Relaxed surfaces of AlVO4 (P-1)

Miller indices refer to the conventional cell with roughly a = 6.5 Å, b = 7.8 Å, c = 9.1 Å, alpha = 96.2°, beta = 107.3°, gamma = 101.5°. A slab's termination, or an adsorbate's site, needn't be the most stable one. Unless it was free, the lattice is the bulk crystal's, which may come from another functional.

A (01-1) slab with H2O added as an adsorbate (12 Al, 2 H, 49 O and 12 V atoms), relaxed in r2SCAN with the first 51 atoms held:
75
Lattice="6.5234 0 0 -2.2912 10.4863 0 0 0 25.7149" pbc="T T F"
O -0.185 4.101 6.028
O 3.506 0.152 6.137
O 2.876 8.299 6.204
O 1.758 2.187 6.283
O 2.898 4.805 6.256
O -0.04 0.23 6.388
Al 4.707 4.526 6.605
Al 1.768 0.304 6.736
V 1.377 3.733 6.724
O 4.77 6.319 6.682
V 2.684 9.93 6.749
Al 2.848 6.64 6.809
O 1.014 6.572 6.922
O -0.527 8.89 7.057
V -0.42 7.286 7.454
O 4.605 3.44 7.964
O 1.271 3.765 8.393
O 2.445 9.898 8.414
O 1.878 0.737 8.495
O 3.095 6.594 8.589
O -0.536 7.065 9.142
V 4.649 3.183 9.646
O 4.856 1.568 9.995
V 1.531 0.537 10.097
O 3.204 3.763 10.248
V 2.782 6.747 10.207
Al 2.542 10.172 10.21
Al 1.364 3.85 10.29
O -0.541 4.203 10.313
O -2.109 10.054 10.27
O 1.348 5.719 10.468
O 2.384 8.306 10.504
Al -0.509 6.022 10.588
O 1.24 2.105 10.825
O 0.694 10.285 10.811
O 4.259 6.277 11.055
O 2.671 10.323 12.16
O 1.458 4.009 12.39
O -0.287 6.315 12.404
Al 3.207 0.092 12.626
O 1.35 0.395 12.747
O 4.547 8.294 12.711
O 3.239 1.911 12.902
Al 1.334 2.264 12.925
O 2.516 6.546 12.945
O -0.506 2.35 12.967
Al 4.388 6.428 13.005
V 4.148 9.853 13.008
V 1.167 5.577 13.118
O 4.366 4.545 13.22
V 4.572 2.93 13.569
O 0.967 9.58 14.111
O 3.824 9.992 14.626
O 0.833 5.403 14.729
O 1.419 2.413 14.788
O 4.482 6.713 14.808
O 4.6 2.651 15.24
V 0.879 9.36 15.802
O 1.029 7.738 16.19
O -0.601 9.962 16.306
Al 4.071 9.991 16.399
V 1.279 2.418 16.451
Al 0.961 5.85 16.48
V 4.252 6.702 16.469
O 2.169 10.39 16.599
Al 4.543 1.748 16.759
O -0.121 1.307 16.92
O 2.785 5.839 16.863
O 0.861 3.976 16.971
O 4.013 8.321 17.009
O 2.77 1.989 17.146
O -0.794 6.01 17.097
H 5.68 3.732 17.738
O 4.864 3.223 17.945
H 4.132 3.858 17.92

A (01-1) slab with NH3 added as an adsorbate (12 Al, 3 H, 1 N, 48 O and 12 V atoms), relaxed in r2SCAN with the first 51 atoms held:
76
Lattice="6.5234 0 0 -2.2912 10.4863 0 0 0 25.7149" pbc="T T F"
O -0.185 4.101 6.028
O 3.506 0.152 6.137
O 2.876 8.299 6.204
O 1.758 2.187 6.283
O 2.898 4.805 6.256
O -0.04 0.23 6.388
Al 4.707 4.526 6.605
Al 1.768 0.304 6.736
V 1.377 3.733 6.724
O 4.77 6.319 6.682
V 2.684 9.93 6.749
Al 2.848 6.64 6.809
O 1.014 6.572 6.922
O -0.527 8.89 7.057
V -0.42 7.286 7.454
O 4.605 3.44 7.964
O 1.271 3.765 8.393
O 2.445 9.898 8.414
O 1.878 0.737 8.495
O 3.095 6.594 8.589
O -0.536 7.065 9.142
V 4.649 3.183 9.646
O 4.856 1.568 9.995
V 1.531 0.537 10.097
O 3.204 3.763 10.248
V 2.782 6.747 10.207
Al 2.542 10.172 10.21
Al 1.364 3.85 10.29
O -0.541 4.203 10.313
O -2.109 10.054 10.27
O 1.348 5.719 10.468
O 2.384 8.306 10.504
Al -0.509 6.022 10.588
O 1.24 2.105 10.825
O 0.694 10.285 10.811
O 4.259 6.277 11.055
O 2.671 10.323 12.16
O 1.458 4.009 12.39
O -0.287 6.315 12.404
Al 3.207 0.092 12.626
O 1.35 0.395 12.747
O 4.547 8.294 12.711
O 3.239 1.911 12.902
Al 1.334 2.264 12.925
O 2.516 6.546 12.945
O -0.506 2.35 12.967
Al 4.388 6.428 13.005
V 4.148 9.853 13.008
V 1.167 5.577 13.118
O 4.366 4.545 13.22
V 4.572 2.93 13.569
O 0.969 9.574 14.104
O 3.822 9.989 14.625
O 0.837 5.397 14.728
O 1.409 2.413 14.773
O 4.491 6.715 14.808
O 4.601 2.666 15.251
V 0.884 9.346 15.794
O 1.054 7.726 16.18
O -0.601 9.927 16.302
V 1.267 2.413 16.435
Al 4.072 9.981 16.396
Al 0.98 5.84 16.477
V 4.269 6.703 16.471
O 2.169 10.377 16.6
Al 4.532 1.738 16.757
O -0.121 1.295 16.917
O 2.805 5.84 16.869
O 0.913 3.978 16.972
O 4.017 8.317 17.024
O 2.737 1.919 17.118
O -0.772 6.02 17.099
H 5.633 3.762 17.874
H 4.003 3.875 17.93
N 4.781 3.228 18.065
H 4.787 2.971 19.046

A (01-1) slab with NH3 added as an adsorbate (12 Al, 3 H, 1 N, 48 O and 12 V atoms), relaxed in r2SCAN with the first 51 atoms held:
76
Lattice="6.5234 0 0 -2.2912 10.4863 0 0 0 25.7149" pbc="T T F"
O -0.185 4.101 6.028
O 3.506 0.152 6.137
O 2.876 8.299 6.204
O 1.758 2.187 6.283
O 2.898 4.805 6.256
O -0.04 0.23 6.388
Al 4.707 4.526 6.605
Al 1.768 0.304 6.736
V 1.377 3.733 6.724
O 4.77 6.319 6.682
V 2.684 9.93 6.749
Al 2.848 6.64 6.809
O 1.014 6.572 6.922
O -0.527 8.89 7.057
V -0.42 7.286 7.454
O 4.605 3.44 7.964
O 1.271 3.765 8.393
O 2.445 9.898 8.414
O 1.878 0.737 8.495
O 3.095 6.594 8.589
O -0.536 7.065 9.142
V 4.649 3.183 9.646
O 4.856 1.568 9.995
V 1.531 0.537 10.097
O 3.204 3.763 10.248
V 2.782 6.747 10.207
Al 2.542 10.172 10.21
Al 1.364 3.85 10.29
O -0.541 4.203 10.313
O -2.109 10.054 10.27
O 1.348 5.719 10.468
O 2.384 8.306 10.504
Al -0.509 6.022 10.588
O 1.24 2.105 10.825
O 0.694 10.285 10.811
O 4.259 6.277 11.055
O 2.671 10.323 12.16
O 1.458 4.009 12.39
O -0.287 6.315 12.404
Al 3.207 0.092 12.626
O 1.35 0.395 12.747
O 4.547 8.294 12.711
O 3.239 1.911 12.902
Al 1.334 2.264 12.925
O 2.516 6.546 12.945
O -0.506 2.35 12.967
Al 4.388 6.428 13.005
V 4.148 9.853 13.008
V 1.167 5.577 13.118
O 4.366 4.545 13.22
V 4.572 2.93 13.569
O 0.93 9.522 14.069
O 3.828 9.986 14.632
O 0.83 5.382 14.727
O 4.605 6.798 14.738
O 1.426 2.308 14.828
O 4.615 2.649 15.25
V 0.81 9.28 15.751
O 0.941 7.684 16.169
O -0.628 9.971 16.312
V 4.269 6.644 16.371
Al 4.061 9.891 16.408
V 1.32 2.316 16.493
O 2.14 10.238 16.534
Al 4.512 1.544 16.588
O 2.84 5.745 16.568
Al 0.958 5.778 16.567
O -0.211 1.254 16.968
O 0.946 3.856 16.955
O -0.872 5.858 16.998
O 4 8.249 17.062
O 2.888 1.956 17.199
N 1.242 6.246 18.549
H 1.896 7.022 18.6
H 1.65 5.462 19.044
H 0.372 6.506 18.998

A (01-1) slab (12 Al, 48 O and 12 V atoms), relaxed in HSE06+D4 with the first 51 atoms held:
72
Lattice="6.5234 0 0 -2.2912 10.4863 0 0 0 25.7149" pbc="T T F"
O -0.185 4.101 6.028
O 3.506 0.152 6.137
O 2.876 8.299 6.204
O 1.758 2.187 6.283
O 2.898 4.805 6.256
O -0.04 0.23 6.388
Al 4.707 4.526 6.605
Al 1.768 0.304 6.736
V 1.377 3.733 6.724
O 4.77 6.319 6.682
V 2.684 9.93 6.749
Al 2.848 6.64 6.809
O 1.014 6.572 6.922
O -0.527 8.89 7.057
V -0.42 7.286 7.454
O 4.605 3.44 7.964
O 1.271 3.765 8.393
O 2.445 9.898 8.414
O 1.878 0.737 8.495
O 3.095 6.594 8.589
O -0.536 7.065 9.142
V 4.649 3.183 9.646
O 4.856 1.568 9.995
V 1.531 0.537 10.097
O 3.204 3.763 10.248
V 2.782 6.747 10.207
Al 2.542 10.172 10.21
Al 1.364 3.85 10.29
O -0.541 4.203 10.313
O -2.109 10.054 10.27
O 1.348 5.719 10.468
O 2.384 8.306 10.504
Al -0.509 6.022 10.588
O 1.24 2.105 10.825
O 0.694 10.285 10.811
O 4.259 6.277 11.055
O 2.671 10.323 12.16
O 1.458 4.009 12.39
O -0.287 6.315 12.404
Al 3.207 0.092 12.626
O 1.35 0.395 12.747
O 4.547 8.294 12.711
O 3.239 1.911 12.902
Al 1.334 2.264 12.925
O 2.516 6.546 12.945
O -0.506 2.35 12.967
Al 4.388 6.428 13.005
V 4.148 9.853 13.008
V 1.167 5.577 13.118
O 4.366 4.545 13.22
V 4.572 2.93 13.569
O 0.942 9.535 14.07
O 3.839 10.005 14.606
O 0.826 5.381 14.701
O 1.425 2.351 14.819
O 4.479 6.702 14.797
O 4.614 2.672 15.231
V 0.826 9.312 15.74
O 0.937 7.722 16.128
O -0.601 10.01 16.265
V 4.247 6.672 16.443
Al 4.087 9.956 16.381
V 1.323 2.387 16.468
Al 0.935 5.819 16.456
O 2.16 10.276 16.5
Al 4.513 1.578 16.581
O 2.745 5.899 16.797
O -0.195 1.309 16.921
O 0.952 3.921 16.9
O -0.81 5.972 17.041
O 4.059 8.295 16.975
O 2.877 2.008 17.144

A (01-1) slab with H2O added as an adsorbate (12 Al, 2 H, 49 O and 12 V atoms), relaxed in HSE06+D4 with the first 51 atoms held:
75
Lattice="6.5234 0 0 -2.2912 10.4863 0 0 0 25.7149" pbc="T T F"
O -0.185 4.101 6.028
O 3.506 0.152 6.137
O 2.876 8.299 6.204
O 1.758 2.187 6.283
O 2.898 4.805 6.256
O -0.04 0.23 6.388
Al 4.707 4.526 6.605
Al 1.768 0.304 6.736
V 1.377 3.733 6.724
O 4.77 6.319 6.682
V 2.684 9.93 6.749
Al 2.848 6.64 6.809
O 1.014 6.572 6.922
O -0.527 8.89 7.057
V -0.42 7.286 7.454
O 4.605 3.44 7.964
O 1.271 3.765 8.393
O 2.445 9.898 8.414
O 1.878 0.737 8.495
O 3.095 6.594 8.589
O -0.536 7.065 9.142
V 4.649 3.183 9.646
O 4.856 1.568 9.995
V 1.531 0.537 10.097
O 3.204 3.763 10.248
V 2.782 6.747 10.207
Al 2.542 10.172 10.21
Al 1.364 3.85 10.29
O -0.541 4.203 10.313
O -2.109 10.054 10.27
O 1.348 5.719 10.468
O 2.384 8.306 10.504
Al -0.509 6.022 10.588
O 1.24 2.105 10.825
O 0.694 10.285 10.811
O 4.259 6.277 11.055
O 2.671 10.323 12.16
O 1.458 4.009 12.39
O -0.287 6.315 12.404
Al 3.207 0.092 12.626
O 1.35 0.395 12.747
O 4.547 8.294 12.711
O 3.239 1.911 12.902
Al 1.334 2.264 12.925
O 2.516 6.546 12.945
O -0.506 2.35 12.967
Al 4.388 6.428 13.005
V 4.148 9.853 13.008
V 1.167 5.577 13.118
O 4.366 4.545 13.22
V 4.572 2.93 13.569
O 0.969 9.581 14.108
O 3.832 9.993 14.605
O 0.839 5.409 14.711
O 1.417 2.42 14.783
O 4.474 6.711 14.802
O 4.599 2.65 15.22
V 0.878 9.359 15.78
O 1.026 7.752 16.158
O -0.591 9.95 16.277
V 1.283 2.426 16.425
V 4.251 6.705 16.444
Al 4.079 9.991 16.374
Al 0.961 5.86 16.456
O 2.172 10.386 16.566
Al 4.545 1.734 16.725
O 2.786 5.86 16.83
O -0.111 1.308 16.875
O 0.869 3.971 16.939
O 4.022 8.316 16.968
O 2.767 1.992 17.099
O -0.799 6.017 17.057
H 5.684 3.714 17.697
O 4.873 3.205 17.912
H 4.14 3.835 17.902

A (01-1) slab with NH3 added as an adsorbate (12 Al, 3 H, 1 N, 48 O and 12 V atoms), relaxed in HSE06+D4 with the first 51 atoms held:
76
Lattice="6.5234 0 0 -2.2912 10.4863 0 0 0 25.7149" pbc="T T F"
O -0.185 4.101 6.028
O 3.506 0.152 6.137
O 2.876 8.299 6.204
O 1.758 2.187 6.283
O 2.898 4.805 6.256
O -0.04 0.23 6.388
Al 4.707 4.526 6.605
Al 1.768 0.304 6.736
V 1.377 3.733 6.724
O 4.77 6.319 6.682
V 2.684 9.93 6.749
Al 2.848 6.64 6.809
O 1.014 6.572 6.922
O -0.527 8.89 7.057
V -0.42 7.286 7.454
O 4.605 3.44 7.964
O 1.271 3.765 8.393
O 2.445 9.898 8.414
O 1.878 0.737 8.495
O 3.095 6.594 8.589
O -0.536 7.065 9.142
V 4.649 3.183 9.646
O 4.856 1.568 9.995
V 1.531 0.537 10.097
O 3.204 3.763 10.248
V 2.782 6.747 10.207
Al 2.542 10.172 10.21
Al 1.364 3.85 10.29
O -0.541 4.203 10.313
O -2.109 10.054 10.27
O 1.348 5.719 10.468
O 2.384 8.306 10.504
Al -0.509 6.022 10.588
O 1.24 2.105 10.825
O 0.694 10.285 10.811
O 4.259 6.277 11.055
O 2.671 10.323 12.16
O 1.458 4.009 12.39
O -0.287 6.315 12.404
Al 3.207 0.092 12.626
O 1.35 0.395 12.747
O 4.547 8.294 12.711
O 3.239 1.911 12.902
Al 1.334 2.264 12.925
O 2.516 6.546 12.945
O -0.506 2.35 12.967
Al 4.388 6.428 13.005
V 4.148 9.853 13.008
V 1.167 5.577 13.118
O 4.366 4.545 13.22
V 4.572 2.93 13.569
O 0.969 9.574 14.102
O 3.828 9.989 14.605
O 0.841 5.402 14.71
O 1.408 2.417 14.771
O 4.485 6.715 14.805
O 4.599 2.665 15.23
V 0.883 9.344 15.775
O 1.05 7.739 16.151
O -0.591 9.918 16.275
V 1.271 2.419 16.413
V 4.269 6.706 16.449
Al 4.08 9.98 16.371
Al 0.982 5.848 16.454
O 2.172 10.371 16.567
Al 4.532 1.728 16.725
O 2.809 5.859 16.84
O -0.113 1.297 16.879
O 0.922 3.974 16.94
O 4.026 8.313 16.988
O 2.733 1.924 17.079
O -0.777 6.028 17.062
H 5.635 3.75 17.83
H 4.006 3.858 17.903
N 4.786 3.216 18.03
H 4.803 2.956 19.008
